Relaxed structures: Fm-3m K2SiF6(111) on 4H SiC(11-20)

2 cells of K2SiF6(111) on 1 of SiC(11-20), with [10-1] along [1-100]; the film is strained by +3.9% and −4.7% in the plane and +0.6% along its normal. The learned potential PET-MAD placed the film on the substrate, for up to three pairs of terminations. DFT then relaxed up to 6 Å on each side of the interface, with the rest of the substrate held and the rest of the film rigid, and the same atoms of each slab alone.

The interface (48 C, 48 F, 16 K and 56 Si atoms), relaxed in r2SCAN+rVV10:
168
Lattice="5.3243 0 0 0 10.0628 0 0 0 50.4" pbc="T T F"
C 2.645 1.851 7.226
C 2.679 6.88 7.23
C 0.902 4.351 7.307
C 4.418 9.383 7.308
Si 2.85 0.123 7.468
Si 1.081 2.62 7.495
Si 2.468 5.153 7.471
Si 4.242 7.652 7.497
Si 3.545 2.509 8.717
Si 5.302 5.022 8.742
Si 1.777 7.544 8.717
Si 0.018 10.053 8.744
C 5.302 1.866 8.764
C 3.55 4.388 8.761
C 0.02 6.898 8.764
C 1.769 9.423 8.761
C 2.665 1.886 10.301
Si 0.885 2.518 10.332
C 0.871 4.41 10.313
Si 2.649 5.029 10.328
C 2.658 6.919 10.3
Si 4.438 7.549 10.332
C 4.45 9.441 10.316
Si 2.672 10.06 10.328
Si 3.547 2.513 11.846
C 3.547 4.406 11.849
Si 1.776 7.545 11.846
C 1.777 9.437 11.85
C 5.322 1.882 11.852
Si 5.322 5.027 11.852
C 0.002 6.913 11.852
Si 0.002 10.059 11.852
C 2.662 1.884 13.386
Si 0.887 2.515 13.386
C 0.887 4.407 13.386
Si 2.662 5.03 13.386
C 2.662 6.916 13.386
Si 4.437 7.546 13.386
C 4.437 9.438 13.386
Si 2.662 10.062 13.386
C 0 1.884 14.924
Si 3.549 2.515 14.924
C 3.549 4.407 14.924
Si 0 5.03 14.924
C 0 6.916 14.924
Si 1.775 7.546 14.924
C 1.775 9.438 14.924
Si 0 10.062 14.924
C 2.662 1.884 16.46
Si 0.887 2.515 16.46
C 0.887 4.407 16.46
Si 2.662 5.03 16.46
C 2.662 6.916 16.46
Si 4.437 7.546 16.46
C 4.437 9.438 16.46
Si 2.662 10.062 16.46
C 0 1.884 17.997
Si 3.549 2.515 17.997
C 3.549 4.407 17.997
Si 0 5.03 17.997
C 0 6.916 17.997
Si 1.775 7.546 17.997
C 1.775 9.438 17.997
Si 0 10.062 17.997
C 2.66 1.881 19.531
Si 0.884 2.506 19.54
C 0.887 4.403 19.536
Si 2.661 5.029 19.531
C 2.664 6.913 19.532
Si 4.439 7.551 19.539
C 4.44 9.441 19.548
Si 2.662 10.056 19.54
C 0.009 1.884 21.079
Si 3.557 2.51 21.052
C 3.538 4.405 21.066
Si 5.31 5.039 21.052
C 5.315 6.925 21.082
Si 1.77 7.554 21.054
C 1.786 9.44 21.073
Si 0.004 10.056 21.105
C 2.654 1.857 22.616
C 0.895 4.381 22.618
Si 2.647 5.018 22.633
C 2.676 6.891 22.609
Si 0.89 2.492 22.658
Si 4.431 7.559 22.667
C 4.438 9.437 22.677
Si 2.671 10.032 22.66
Si 3.78 2.607 23.86
Si 5.14 5.14 23.9
Si 1.578 7.65 23.883
C 3.561 4.34 24.1
C 1.726 9.372 24.083
Si 0.077 0.057 24.179
C 0.031 1.866 24.163
C 5.322 6.87 24.165
F 4.705 9.71 25.647
K 1.315 2.855 26.484
K 3.915 7.319 26.59
F 2.567 0.325 27.128
F 3.871 2.256 27.135
F 0.075 5.11 27.304
F 2.475 5.124 27.337
F 1.273 7.214 27.358
Si 3.877 0.812 27.932
F 0.163 1.008 28.178
Si 1.262 5.8 28.275
F 4.054 9.318 28.532
F 3.237 1.407 29.317
F 1.255 4.382 29.253
F 0.068 6.465 29.283
F 2.442 6.465 29.313
K 1.35 8.928 29.315
K 3.923 4.145 29.359
K 3.964 0.74 31.693
K 1.302 5.772 31.693
F 1.302 0.382 31.862
F 2.77 3.345 31.872
F 5.16 3.345 31.875
F 3.964 5.413 31.862
F 0.108 8.377 31.872
F 2.498 8.376 31.875
Si 3.964 4.037 32.854
Si 1.302 9.068 32.854
F 3.964 2.66 33.846
F 2.768 4.729 33.834
F 5.159 4.728 33.836
F 1.301 7.691 33.846
F 0.106 9.76 33.834
F 2.497 9.759 33.836
K 1.301 2.302 34.015
K 3.963 7.334 34.015
K 3.964 4.095 36.285
K 1.302 9.126 36.285
F 0.108 1.668 36.464
F 2.498 1.668 36.467
F 1.302 3.736 36.454
F 2.77 6.7 36.464
F 5.16 6.699 36.467
F 3.964 8.767 36.454
Si 1.302 2.36 37.446
Si 3.964 7.391 37.446
F 1.301 0.983 38.438
F 0.106 3.051 38.426
F 2.497 3.051 38.428
F 3.964 6.014 38.438
F 2.768 8.083 38.426
F 5.159 8.082 38.428
K 3.963 0.625 38.607
K 1.301 5.656 38.607
K 1.299 2.396 40.879
K 3.961 7.428 40.879
F 3.96 2.036 41.111
F 0.112 4.986 41.112
F 2.489 4.986 41.119
F 1.298 7.067 41.111
F 2.774 10.018 41.112
F 5.151 10.017 41.119
Si 3.96 0.648 42.108
Si 1.298 5.68 42.108
F 2.757 1.345 43.06
F 5.155 1.346 43.065
F 1.297 4.278 43.069
F 0.095 6.376 43.06
F 2.493 6.377 43.065
F 3.959 9.31 43.069
K 3.96 3.929 43.186
K 1.298 8.961 43.186

The strained slab of Fm-3m K2SiF6(111) alone (48 F, 16 K and 8 Si atoms), relaxed in r2SCAN+rVV10:
72
Lattice="5.3243 0 0 0 10.0628 0 0 0 30.24" pbc="T T F"
K 1.282 2.481 7.106
K 3.943 7.511 7.107
F 2.742 0.034 7.222
F 5.141 0.032 7.219
F 3.944 2.133 7.22
F 0.079 5.064 7.223
F 2.48 5.064 7.22
F 1.28 7.165 7.222
Si 3.944 0.728 8.174
Si 1.281 5.759 8.175
F 2.756 1.421 9.172
F 5.135 1.419 9.17
F 1.282 4.368 9.172
F 0.093 6.451 9.173
F 2.471 6.451 9.17
F 3.944 9.399 9.171
K 3.945 4.005 9.389
K 1.282 9.037 9.389
K 3.948 0.748 11.663
K 1.286 5.78 11.663
F 1.286 0.39 11.831
F 2.754 3.353 11.842
F 5.145 3.353 11.845
F 3.948 5.421 11.831
F 0.092 8.385 11.842
F 2.483 8.384 11.845
Si 3.948 4.045 12.824
Si 1.286 9.076 12.824
F 3.948 2.668 13.816
F 2.752 4.737 13.804
F 5.143 4.736 13.805
F 1.286 7.699 13.816
F 0.09 9.768 13.804
F 2.481 9.767 13.805
K 1.285 2.31 13.984
K 3.947 7.341 13.984
K 3.948 4.103 16.254
K 1.286 9.134 16.254
F 0.092 1.676 16.434
F 2.483 1.676 16.437
F 1.286 3.744 16.423
F 2.754 6.708 16.434
F 5.145 6.707 16.437
F 3.948 8.775 16.423
Si 1.286 2.368 17.415
Si 3.948 7.399 17.415
F 1.286 0.991 18.408
F 0.09 3.059 18.395
F 2.481 3.059 18.397
F 3.948 6.022 18.408
F 2.752 8.091 18.395
F 5.143 8.09 18.397
K 3.947 0.633 18.576
K 1.285 5.664 18.576
K 1.284 2.404 20.848
K 3.946 7.436 20.848
F 3.944 2.044 21.08
F 0.096 4.994 21.081
F 2.473 4.994 21.088
F 1.282 7.075 21.08
F 2.758 10.026 21.081
F 5.135 10.025 21.088
Si 3.944 0.656 22.077
Si 1.282 5.688 22.077
F 2.742 1.353 23.029
F 5.139 1.354 23.034
F 1.281 4.286 23.038
F 0.08 6.384 23.029
F 2.477 6.385 23.034
F 3.943 9.318 23.038
K 3.944 3.937 23.156
K 1.282 8.969 23.156
